Relaxed structures from a DFT study of interstitial H in amorphous In-Ga-Zn oxide (In:Ga:Zn = 5:1:3)

They can include metastable forms and reference structures, such as a clean host or a free molecule. Learned potentials proposed many of the starting structures, and made any amorphous part.

A periodic cell (Ga8HIn40O96Zn24, charge -1), relaxed in HSE06:
169
Lattice="12.8931 0 0 0 12.8931 0 0 0 12.8931" pbc="T T T"
O 7.596 3.08 0.148
O 4.146 9.995 0.178
Zn 9.182 1.9 0.315
O 7.264 10.665 0.283
O 5.809 7.836 0.397
O 12.047 8.464 0.515
In 1.42 4.691 0.626
In 6.245 1.607 0.908
O 4.327 2.625 0.926
O 12.408 3.007 0.935
O 3.217 5.868 0.95
O 9.037 8.413 1.014
In 3.789 7.891 1.167
O 8.26 0.572 1.395
Zn 0.603 7.666 1.378
O 1.256 0.776 1.502
O 12.694 5.797 1.478
O 9.521 5.573 1.597
Zn 0.986 11.682 1.609
O 6.148 5.262 1.654
Zn 7.141 8.857 1.68
In 10.823 9.762 1.726
Zn 4.499 11.186 1.708
O 5.491 12.83 1.858
Zn 2.869 1.79 1.995
O 9.713 2.846 1.969
In 7.967 4.145 1.986
In 4.261 4.424 2.094
Ga 12.624 1.651 2.202
In 11.205 4.343 2.196
In 7.477 11.664 2.187
O 2.265 3.659 2.287
Ga 9.348 7.176 2.404
O 2.022 8.152 2.496
O 5.971 10.177 2.631
O 12.577 10.701 2.636
O 2.717 11.221 2.599
O 11.356 0.443 2.726
O 9.278 10.679 2.817
O 6.631 2.619 2.96
O 4.647 7.818 3.1
In 9.304 1.127 3.243
O 7.752 7.69 3.208
O 10.665 8.097 3.305
In 6.152 6.414 3.49
O 12.589 2.896 3.572
O 3.68 1.366 3.721
In 1.45 9.818 3.743
Zn 5.698 0.923 3.756
Zn 1.219 4.124 3.81
O 7.711 4.995 3.946
O 10.995 5.317 4.011
O 7.402 12.885 3.987
O 4.397 5.294 4.072
In 2.897 7.022 4.199
In 2.963 12.386 4.333
O 1.155 5.898 4.422
Zn 9.36 9.392 4.392
In 11.688 11.964 4.374
In 12.177 6.892 4.478
In 5.195 9.516 4.463
O 9.312 2.67 4.742
O 0.304 8.605 4.858
O 3.117 9.069 4.943
O 1.055 11.625 4.904
O 9.792 0.023 5.026
In 7.233 3.161 5.052
O 4.62 11.431 5.118
O 7.451 9.992 5.199
O 10.817 10.328 5.339
Zn 10.426 4.194 5.391
Zn 0.021 2.358 5.499
Zn 8.277 6.016 5.463
O 1.721 3.289 5.554
O 5.637 1.892 5.713
In 3.585 2.35 5.69
O 5.905 7.734 5.686
In 8.045 11.905 5.727
O 12.227 0.61 5.902
O 8.828 7.761 6.052
O 2.906 0.445 6.247
O 6.744 4.874 6.341
O 3.061 6.661 6.351
In 10.121 1.5 6.453
In 4.982 5.937 6.52
Ga 7.304 8.706 6.505
In 12.155 9.265 6.513
O 11.558 3.187 6.629
Zn 2.032 4.958 6.632
O 11.827 7.046 6.593
O 9.422 5.096 6.79
Zn 2.858 8.608 6.83
O 3.889 4.013 6.945
In 0.963 12.568 6.901
O 8.066 2.328 7.024
In 4.299 11.805 7.183
O 6.471 12.135 7.188
O 12.582 11.04 7.644
O 9.132 11.89 7.57
In 9.965 7.03 7.697
O 1.133 8.654 7.723
O 4.265 9.71 7.713
In 6.382 1.325 7.758
In 7.883 4.314 8.042
Zn 11.935 4.168 8.212
O 0.883 5.097 8.234
O 7.32 9.273 8.228
H 10.183 2.028 8.254
O 10.887 8.889 8.3
O 2.345 11.669 8.314
O 1.118 1.183 8.423
In 0.017 7.018 8.478
O 4.618 0.517 8.649
O 5.192 5.754 8.603
In 10.695 11 8.612
Ga 4.577 4.006 8.665
In 7.552 11.306 8.926
O 6.198 3.187 8.954
O 11.187 5.782 9.032
O 8.355 6.342 8.98
In 1.062 10.198 9.162
Zn 2.769 0.623 9.278
O 11.168 0.231 9.395
O 7.4 0.503 9.549
Ga 4.46 9.684 9.502
Ga 12.67 1.281 9.566
Zn 7.276 7.863 9.599
In 9.259 1.351 9.686
O 3.283 3.277 9.697
O 12.507 3.12 9.885
O 8.699 3.512 9.925
In 1.544 4.387 10.169
O 2.675 6.253 10.213
O 5.665 11.001 10.249
Zn 4.575 6.356 10.324
O 0.336 8.157 10.272
O 5.276 8.215 10.32
O 9.3 11.337 10.287
O 2.804 9.833 10.377
O 12.213 10.683 10.357
Zn 5.425 0.181 10.468
In 9.652 5.425 10.532
In 6.915 3.599 11.105
O 3.19 0.702 11.201
O 7.859 8.848 11.179
Ga 1.581 7.217 11.258
O 12.808 0.835 11.443
In 11.616 9.002 11.443
In 11.176 12.268 11.405
O 5.17 4.737 11.482
O 10.473 7.259 11.452
O 5.782 1.724 11.625
O 10.146 1.338 11.671
In 3.862 2.715 11.69
O 7.833 5.757 11.717
O 0.572 5.739 11.767
In 11.822 2.789 11.875
O 1.862 3.336 12.014
O 10.745 4.497 12.037
In 5.984 9.523 11.957
Zn 8.758 10.46 11.97
Zn 1.638 0.365 12.24
Ga 2.535 10.053 12.177
Zn 8.682 7.448 12.295
Zn 11.659 6.151 12.618
O 10.614 10.695 12.65
O 1.386 11.346 12.645
Zn 6.159 5.983 12.727
O 2.088 8.277 12.661

A periodic cell (Ga8HIn40O96Zn24, charge -1), relaxed in r2SCAN:
169
Lattice="12.8931 0 0 0 12.8931 0 0 0 12.8931" pbc="T T T"
O 7.657 3.098 0.147
O 4.131 10.044 0.174
O 7.259 10.863 0.19
Zn 9.254 1.913 0.381
O 5.841 7.89 0.377
O 11.998 8.378 0.478
In 1.402 4.72 0.628
In 6.268 1.619 0.92
O 4.329 2.636 0.946
O 12.386 3.006 0.937
O 3.238 5.872 0.903
O 8.953 8.441 1.012
In 3.801 7.904 1.153
O 8.276 0.611 1.433
Zn 0.585 7.691 1.388
O 1.25 0.797 1.461
O 9.561 5.585 1.578
O 12.697 5.809 1.559
Zn 0.988 11.71 1.569
O 6.166 5.326 1.686
Zn 7.089 8.802 1.733
In 10.803 9.726 1.716
Zn 4.506 11.236 1.685
O 5.495 12.859 1.911
Zn 2.866 1.804 1.994
In 7.974 4.176 1.977
O 9.705 2.852 2.08
In 4.277 4.441 2.099
Ga 12.617 1.657 2.208
In 7.508 11.672 2.184
O 2.256 3.673 2.278
In 11.217 4.348 2.261
Ga 9.325 7.178 2.379
O 2.023 8.123 2.493
O 5.985 10.192 2.573
O 12.592 10.68 2.569
O 2.71 11.249 2.55
O 11.344 0.442 2.715
O 9.3 10.679 2.839
O 6.591 2.671 2.989
O 4.664 7.837 3.081
O 7.773 7.695 3.268
O 10.672 8.068 3.275
In 9.289 1.132 3.365
O 12.59 2.909 3.584
In 6.146 6.424 3.61
O 3.701 1.423 3.726
In 1.454 9.822 3.706
Zn 5.722 0.926 3.796
Zn 1.242 4.13 3.807
O 7.792 5.018 3.934
O 7.435 0 4.02
O 4.355 5.3 4.075
O 10.959 5.254 4.125
In 2.892 7.04 4.205
In 11.7 11.915 4.313
In 2.951 12.425 4.293
Zn 9.33 9.375 4.417
In 5.202 9.574 4.441
O 1.161 5.864 4.537
In 12.156 6.868 4.488
O 0.351 8.564 4.839
O 3.119 9.112 4.911
O 1.049 11.608 4.883
O 9.225 2.558 4.977
In 7.173 3.285 5.056
O 4.622 11.494 5.085
O 9.852 12.806 5.095
O 7.396 10.012 5.167
O 10.86 10.261 5.285
Zn 8.39 6.096 5.41
Zn 0.035 2.423 5.529
Zn 10.348 4.088 5.484
O 1.728 3.311 5.569
O 5.849 7.796 5.634
In 3.614 2.386 5.712
O 12.3 0.634 5.815
O 5.691 1.892 5.773
In 8.064 11.9 5.794
O 8.844 7.858 6.059
O 2.897 0.469 6.215
O 6.722 5.162 6.258
O 3.02 6.737 6.388
Ga 7.26 8.733 6.489
In 12.196 9.279 6.499
In 10.375 1.284 6.624
Zn 1.961 5.039 6.572
In 4.935 6.067 6.62
O 11.806 7.094 6.599
O 11.533 3.114 6.76
O 9.43 5.168 6.817
Zn 2.804 8.686 6.787
H 7.7 3.018 6.911
O 3.897 4.078 6.941
In 0.977 12.602 6.886
In 4.269 11.851 7.182
O 6.434 12.116 7.183
O 12.546 11.098 7.629
O 8.98 11.168 7.598
O 8.642 1.207 7.716
In 9.955 7.095 7.729
O 1.112 8.72 7.719
O 4.186 9.738 7.702
In 6.494 1.299 7.805
In 7.766 4.515 8.055
Zn 11.902 4.27 8.21
O 0.861 5.174 8.212
O 7.018 9.149 8.233
O 1.148 1.319 8.331
O 2.319 11.751 8.342
In 12.867 7.099 8.517
O 11.002 8.844 8.46
O 4.595 0.588 8.608
Ga 4.575 3.96 8.651
O 5.279 5.701 8.681
In 10.704 10.991 8.655
O 11.076 0.669 8.831
In 7.349 11.172 8.918
O 6.197 3.136 8.959
O 8.331 6.398 8.999
O 11.167 5.83 9.07
Zn 2.77 0.789 9.234
In 1.066 10.262 9.169
Ga 12.635 1.432 9.404
Ga 4.418 9.6 9.485
Zn 7.178 7.819 9.649
O 3.263 3.278 9.697
O 7.187 0.273 9.754
In 9.124 1.106 9.764
O 12.523 3.239 9.879
O 8.701 3.507 9.894
In 1.528 4.433 10.151
O 2.683 6.277 10.234
O 5.537 10.95 10.241
O 0.361 8.231 10.306
O 12.202 10.79 10.341
Zn 4.588 6.3 10.399
O 5.249 8.168 10.379
O 2.774 9.797 10.376
O 9.521 11.766 10.365
Zn 5.311 0.19 10.492
In 9.628 5.424 10.562
O 7.897 9.079 11.044
In 6.926 3.552 11.095
O 3.219 0.728 11.172
O 12.815 0.857 11.26
Ga 1.586 7.251 11.286
O 10.421 7.301 11.426
In 11.584 9.022 11.389
O 5.186 4.715 11.531
In 11.274 12.315 11.533
O 10.202 1.365 11.697
O 5.767 1.757 11.661
In 3.859 2.769 11.721
O 7.802 5.905 11.685
In 11.838 2.853 11.849
O 0.541 5.795 11.798
Zn 8.75 10.706 11.908
O 1.822 3.34 12.007
In 5.99 9.608 11.961
O 10.739 4.549 12.088
Zn 1.636 0.406 12.161
Zn 8.641 7.622 12.206
Ga 2.52 10.087 12.169
O 1.336 11.39 12.582
Zn 11.604 6.232 12.688
O 2.073 8.32 12.694
O 10.614 10.671 12.65
Zn 6.179 6.007 12.751

A periodic cell (Ga8HIn40O96Zn24, charge -1), relaxed in HSE06:
169
Lattice="12.8931 0 0 0 12.8931 0 0 0 12.8931" pbc="T T T"
O 7.637 3.097 0.141
O 4.136 10.056 0.172
O 7.26 10.851 0.218
Zn 9.229 1.902 0.385
O 5.836 7.907 0.381
O 12.034 8.453 0.529
In 1.415 4.734 0.606
In 6.261 1.625 0.939
O 4.329 2.639 0.943
O 12.324 2.98 0.905
O 3.228 5.895 0.889
O 8.98 8.471 1.034
In 3.804 7.917 1.148
Zn 0.598 7.666 1.391
O 8.266 0.608 1.45
O 1.238 0.808 1.462
O 12.684 5.793 1.496
O 9.542 5.573 1.602
Zn 1.001 11.713 1.59
O 6.168 5.307 1.663
Zn 7.088 8.815 1.736
In 10.812 9.752 1.749
Zn 4.51 11.235 1.7
O 5.498 12.867 1.919
Zn 2.86 1.82 2.013
In 7.968 4.16 1.991
In 4.265 4.462 2.05
O 9.693 2.851 2.081
Ga 12.595 1.657 2.192
In 11.206 4.346 2.244
In 7.506 11.677 2.204
O 2.254 3.692 2.253
Ga 9.323 7.182 2.373
O 2.032 8.145 2.486
O 5.985 10.203 2.601
O 12.59 10.711 2.605
O 2.712 11.251 2.578
O 11.332 0.455 2.749
O 9.296 10.684 2.848
O 6.606 2.657 2.992
O 4.664 7.841 3.072
O 7.752 7.668 3.242
O 10.659 8.061 3.289
In 9.283 1.134 3.378
O 12.607 2.908 3.559
In 6.129 6.41 3.564
O 3.68 1.401 3.742
In 1.449 9.819 3.719
Zn 5.732 0.933 3.8
Zn 1.251 4.135 3.801
O 7.753 5.007 3.936
O 4.346 5.306 4.017
O 7.446 12.884 4.032
O 10.996 5.235 4.108
In 2.896 7.034 4.184
In 11.703 11.934 4.339
In 2.952 12.409 4.321
Zn 9.349 9.377 4.425
In 5.191 9.554 4.444
O 1.158 5.893 4.461
In 12.154 6.863 4.492
O 0.318 8.576 4.825
O 3.109 9.083 4.909
O 1.06 11.602 4.906
O 9.211 2.558 4.971
In 7.167 3.281 5.065
O 4.594 11.45 5.116
O 9.849 12.825 5.126
O 7.408 10.013 5.181
O 10.866 10.284 5.3
Zn 8.342 6.095 5.412
Zn 0.019 2.43 5.508
Zn 10.338 4.09 5.471
O 1.728 3.316 5.563
O 5.844 7.797 5.638
In 3.602 2.364 5.716
O 12.306 0.634 5.829
O 5.683 1.892 5.771
In 8.079 11.888 5.798
O 8.835 7.852 6.047
O 2.898 0.46 6.232
O 6.704 5.151 6.267
O 3.03 6.707 6.365
Ga 7.258 8.726 6.484
In 12.194 9.275 6.492
In 10.374 1.295 6.644
Zn 1.988 5.01 6.611
In 4.94 6.067 6.624
O 11.812 7.08 6.587
O 11.527 3.12 6.755
O 9.409 5.165 6.793
Zn 2.803 8.658 6.787
H 7.683 3.021 6.908
O 3.893 4.055 6.935
In 0.97 12.593 6.897
In 4.266 11.828 7.191
O 6.439 12.116 7.17
O 12.544 11.084 7.642
O 8.981 11.216 7.638
O 8.647 1.257 7.749
In 9.955 7.076 7.69
O 1.102 8.702 7.716
O 4.17 9.725 7.725
In 6.499 1.28 7.801
In 7.766 4.514 8.055
Zn 11.91 4.268 8.224
O 0.862 5.189 8.235
O 7.02 9.143 8.224
O 2.31 11.725 8.334
O 1.153 1.286 8.352
O 11.002 8.831 8.397
In 12.835 7.103 8.521
O 4.605 0.544 8.615
Ga 4.578 3.94 8.639
O 5.279 5.675 8.666
In 10.706 10.939 8.66
O 11.089 0.692 8.818
O 6.179 3.09 8.943
In 7.314 11.142 8.898
O 8.335 6.425 8.953
O 11.147 5.837 9.057
Zn 2.771 0.724 9.243
In 1.065 10.24 9.156
Ga 12.641 1.436 9.413
Ga 4.407 9.582 9.504
O 3.274 3.301 9.712
Zn 7.199 7.828 9.673
O 7.199 0.223 9.756
In 9.144 0.996 9.753
O 12.54 3.237 9.893
O 8.641 3.608 9.897
In 1.545 4.445 10.161
O 2.71 6.275 10.24
O 5.525 10.932 10.248
O 0.367 8.225 10.301
O 12.215 10.768 10.347
Zn 4.615 6.28 10.392
O 5.258 8.165 10.389
O 2.762 9.798 10.382
O 9.576 11.768 10.376
Zn 5.319 0.161 10.491
In 9.584 5.486 10.551
O 7.905 9.157 11.023
In 6.9 3.47 11.069
O 3.193 0.73 11.181
O 12.795 0.857 11.264
Ga 1.614 7.264 11.266
O 10.479 7.345 11.431
O 5.242 4.702 11.524
In 11.654 9.047 11.46
In 11.3 12.307 11.532
O 7.817 6.092 11.641
O 10.173 1.363 11.679
O 5.754 1.722 11.672
In 3.856 2.748 11.716
In 11.771 2.858 11.824
O 0.57 5.803 11.773
Zn 8.763 10.742 11.938
O 1.852 3.365 12.01
O 10.712 4.569 12.033
In 5.999 9.612 11.966
Zn 1.615 0.414 12.185
Zn 8.706 7.733 12.196
Ga 2.526 10.093 12.174
Zn 11.631 6.205 12.629
O 1.343 11.39 12.601
Zn 6.243 6.019 12.741
O 2.086 8.322 12.682
O 10.633 10.706 12.675

A periodic cell (Ga8HIn40O96Zn24, charge -1), relaxed in r2SCAN:
169
Lattice="12.8931 0 0 0 12.8931 0 0 0 12.8931" pbc="T T T"
O 7.303 10.863 0.099
O 7.566 2.978 0.19
O 4.215 10.009 0.165
O 5.931 7.918 0.402
O 12.106 8.26 0.364
O 12.614 0.221 0.532
Zn 8.987 1.559 0.552
In 1.44 4.699 0.681
In 5.995 1.732 0.922
O 4.118 2.675 0.916
O 12.457 2.949 1.019
O 3.329 5.837 0.952
O 9.007 8.406 1.051
In 3.868 7.871 1.158
Zn 0.651 7.615 1.374
Zn 0.87 11.766 1.492
O 9.572 5.518 1.625
In 10.945 9.57 1.598
O 6.182 5.434 1.699
O 12.732 5.754 1.66
Zn 7.196 8.938 1.728
Zn 4.496 11.216 1.673
In 7.931 4.202 1.93
In 7.519 11.987 1.877
O 5.455 12.881 1.862
Ga 12.527 1.409 2.141
O 9.562 2.749 2.118
Zn 2.779 1.909 2.154
In 4.358 4.425 2.208
In 11.22 4.231 2.269
O 2.285 3.785 2.411
Ga 9.366 7.122 2.397
H 10.072 11.799 2.378
O 2.084 8.025 2.509
O 6.147 10.354 2.537
O 9.505 11.001 2.455
O 2.716 11.147 2.53
O 1.351 0.686 2.581
O 12.588 10.596 2.584
O 6.373 2.87 2.846
O 11.141 0.357 2.902
O 4.749 7.963 3.088
O 10.727 8.034 3.268
O 7.935 7.846 3.365
In 9.294 1.202 3.57
O 12.404 2.826 3.589
In 6.236 6.575 3.587
In 1.485 9.777 3.636
O 3.816 1.462 3.788
Zn 1.058 4.054 3.829
O 7.453 0.028 3.925
Zn 5.549 0.486 3.998
O 7.742 5.093 3.976
O 10.932 5.254 4.139
In 2.639 12.562 4.12
O 4.472 5.385 4.164
In 2.921 7.026 4.25
In 5.184 9.729 4.337
In 11.677 11.871 4.416
In 12.181 6.81 4.535
O 1.167 5.796 4.627
Zn 9.394 8.936 4.604
O 0.413 8.494 4.8
In 6.98 3.25 4.872
O 3.186 9.14 4.925
O 4.58 11.71 4.874
O 0.937 11.442 4.972
O 9.03 2.64 5.089
O 7.233 9.934 5.228
O 10.732 10.18 5.272
O 9.749 12.825 5.266
Zn 12.857 2.334 5.504
Zn 10.334 4.08 5.482
O 1.672 3.22 5.552
Zn 8.309 5.924 5.626
In 3.572 2.316 5.732
O 5.959 7.514 5.66
In 8.009 11.794 5.741
O 5.728 1.846 5.841
O 12.204 0.57 5.861
O 2.79 0.402 6.138
O 8.797 7.755 6.183
O 6.808 4.705 6.442
O 3.076 6.703 6.391
In 12.319 9.365 6.388
Zn 1.945 4.991 6.51
In 4.983 5.836 6.521
Ga 7.164 8.623 6.53
In 10.229 1.324 6.75
O 11.717 7.316 6.684
O 11.492 3.087 6.752
Zn 2.875 8.639 6.801
O 3.871 3.986 6.937
O 9.509 5.1 6.947
In 0.901 12.56 6.902
In 4.197 11.878 7.07
O 6.391 12.12 7.123
O 4.249 9.785 7.635
O 12.442 11.043 7.641
O 1.141 8.758 7.691
O 8.973 11.461 7.661
In 6.428 1.284 7.845
O 8.481 1.97 7.81
In 9.926 7.149 7.936
O 0.833 5.145 8.13
O 1.072 1.344 8.225
In 8 4.181 8.153
Zn 11.829 4.313 8.176
O 7.076 9.13 8.258
O 2.264 11.734 8.324
In 0.08 7.075 8.469
O 4.516 0.573 8.564
O 5.159 5.72 8.622
O 10.895 0.792 8.73
Ga 4.558 3.967 8.674
In 10.667 11.059 8.787
In 7.302 11.181 8.885
O 6.196 3.153 8.982
O 10.711 8.905 8.966
O 11.219 5.885 9.12
O 8.325 6.271 9.092
Zn 2.661 0.777 9.19
Ga 12.511 1.545 9.238
In 1.04 10.261 9.226
Ga 4.442 9.608 9.432
O 7.175 0.297 9.687
O 3.196 3.296 9.674
Zn 7.192 7.745 9.654
O 12.428 3.311 9.849
In 9.094 1.158 9.916
O 8.719 3.456 10.103
In 1.432 4.437 10.142
O 2.588 6.289 10.152
O 5.545 10.962 10.211
Zn 4.496 6.324 10.329
O 0.363 8.224 10.257
O 5.254 8.164 10.336
O 2.814 9.755 10.33
O 12.247 10.867 10.39
Zn 5.242 0.195 10.458
O 9.56 11.877 10.457
In 9.675 5.352 10.683
O 12.728 0.892 10.951
O 3.077 0.698 11.116
In 11.439 8.942 11.146
O 7.903 8.992 11.062
In 6.862 3.606 11.161
Ga 1.563 7.261 11.288
O 5.114 4.765 11.505
O 10.365 7.191 11.527
O 5.63 1.776 11.624
In 3.703 2.718 11.675
O 7.802 5.762 11.822
Zn 8.796 10.661 11.823
In 11.382 12.319 11.836
O 10.13 1.33 11.869
In 11.867 2.716 11.929
O 0.58 5.808 11.865
In 6.013 9.579 11.924
Zn 1.404 0.255 11.95
O 1.709 3.337 12
Ga 2.617 10.027 12.14
O 10.848 4.485 12.168
Zn 8.593 7.544 12.26
O 10.612 10.466 12.561
O 1.478 11.312 12.573
Zn 6.086 6.031 12.732
Zn 11.659 6.21 12.738
O 2.181 8.271 12.681

A periodic cell (Ga8HIn40O96Zn24, charge -1), relaxed in HSE06:
169
Lattice="12.8931 0 0 0 12.8931 0 0 0 12.8931" pbc="T T T"
O 7.298 10.886 0.061
O 7.569 2.985 0.206
O 4.217 10.004 0.155
O 5.922 7.91 0.427
O 12.115 8.271 0.366
O 12.565 0.196 0.529
Zn 8.974 1.527 0.565
In 1.392 4.698 0.649
O 4.153 2.722 0.944
O 3.266 5.906 0.913
In 6.008 1.76 0.953
O 12.423 2.936 0.98
O 9.022 8.4 1.067
In 3.865 7.912 1.17
Zn 0.666 7.609 1.367
Zn 0.851 11.766 1.488
O 12.717 5.75 1.63
In 10.95 9.573 1.583
Zn 4.495 11.255 1.628
O 6.167 5.35 1.717
O 9.557 5.481 1.681
O 5.453 0.013 1.849
Zn 7.197 8.922 1.766
In 7.534 12.011 1.834
In 7.948 4.145 1.993
Ga 12.515 1.4 2.12
O 9.597 2.718 2.127
In 4.256 4.524 2.137
Zn 2.785 1.936 2.162
In 11.227 4.212 2.278
O 2.247 3.806 2.365
Ga 9.362 7.108 2.401
O 9.526 10.987 2.43
H 10.083 11.787 2.379
O 1.357 0.684 2.535
O 2.095 8.045 2.516
O 6.151 10.382 2.495
O 12.603 10.572 2.568
O 2.745 11.145 2.562
O 11.14 0.356 2.933
O 6.577 2.697 2.902
O 4.776 7.985 3.107
O 10.739 8.005 3.267
O 7.919 7.806 3.352
O 12.442 2.82 3.55
In 9.268 1.178 3.574
In 6.22 6.541 3.564
In 1.482 9.794 3.634
O 3.8 1.484 3.794
Zn 1.076 4.071 3.831
O 7.466 12.862 3.93
Zn 5.569 0.52 3.978
O 7.702 5.065 4.019
O 11.019 5.228 4.141
O 4.422 5.402 4.098
In 2.631 12.586 4.112
In 2.931 7.052 4.254
In 5.138 9.824 4.266
In 11.678 11.903 4.443
O 1.195 5.816 4.632
In 12.21 6.805 4.552
Zn 9.535 8.873 4.636
O 0.424 8.501 4.794
In 7.012 3.208 4.911
O 3.199 9.151 4.927
O 4.551 11.757 4.874
O 0.93 11.468 4.959
O 9.059 2.622 5.093
O 7.067 9.948 5.261
O 10.788 10.198 5.27
O 9.729 12.824 5.304
Zn 12.825 2.368 5.478
Zn 10.273 4.146 5.487
O 1.667 3.232 5.551
In 3.559 2.314 5.734
Zn 8.108 5.997 5.699
O 6.178 7.27 5.717
In 7.992 11.767 5.736
O 5.708 1.831 5.847
O 12.202 0.594 5.871
O 2.772 0.413 6.137
O 8.831 7.842 6.193
O 3.123 6.713 6.379
In 12.354 9.371 6.386
O 6.75 4.585 6.494
Zn 1.947 5.005 6.516
Ga 7.158 8.632 6.522
In 4.977 5.784 6.556
In 10.222 1.37 6.732
O 11.47 3.136 6.733
O 11.725 7.33 6.671
Zn 2.883 8.646 6.807
O 9.409 5.151 6.913
In 0.889 12.575 6.902
O 3.85 3.966 6.956
In 4.189 11.889 7.06
O 6.388 12.135 7.115
O 12.432 11.045 7.638
O 1.138 8.755 7.695
O 4.231 9.809 7.654
O 8.946 11.353 7.653
In 6.421 1.282 7.843
O 8.465 1.972 7.807
In 9.921 7.138 7.909
O 1.065 1.324 8.249
In 7.989 4.167 8.167
Zn 11.88 4.303 8.187
O 0.849 5.186 8.152
O 7.014 9.12 8.25
O 2.248 11.733 8.301
In 0.039 7.092 8.483
O 4.522 0.55 8.571
O 5.154 5.689 8.64
O 10.879 0.86 8.711
Ga 4.563 3.939 8.689
In 10.654 10.997 8.77
In 7.26 11.167 8.849
O 6.186 3.119 9.008
O 10.746 8.87 8.957
O 11.196 5.876 9.084
O 8.326 6.286 9.083
Zn 2.665 0.754 9.198
Ga 12.506 1.55 9.248
In 1.043 10.264 9.21
Ga 4.444 9.612 9.445
O 7.193 0.275 9.669
O 3.205 3.299 9.697
Zn 7.19 7.756 9.655
In 9.095 1.146 9.893
O 12.462 3.314 9.862
O 8.696 3.474 10.101
In 1.456 4.443 10.155
O 2.612 6.276 10.192
O 5.555 10.954 10.218
Zn 4.516 6.307 10.349
O 0.379 8.213 10.256
O 2.809 9.783 10.326
O 5.245 8.17 10.356
O 12.264 10.85 10.381
O 9.606 11.877 10.43
Zn 5.271 0.194 10.462
In 9.653 5.383 10.664
O 12.695 0.9 10.96
O 3.062 0.716 11.127
O 7.903 8.999 11.059
In 6.867 3.586 11.18
In 11.474 8.944 11.155
Ga 1.578 7.261 11.294
O 5.154 4.761 11.53
O 10.388 7.207 11.507
O 5.631 1.766 11.65
In 3.72 2.71 11.687
O 10.095 1.328 11.844
O 0.576 5.813 11.846
O 7.823 5.809 11.814
Zn 8.8 10.671 11.8
In 11.37 12.311 11.813
Zn 1.382 0.268 11.946
In 11.788 2.718 11.911
In 6.026 9.567 11.937
O 1.757 3.36 12.007
O 10.829 4.504 12.121
Ga 2.617 10.038 12.133
Zn 8.628 7.577 12.256
O 10.617 10.457 12.538
O 1.52 11.344 12.592
Zn 11.66 6.21 12.715
O 2.175 8.293 12.676
Zn 6.144 6.021 12.765
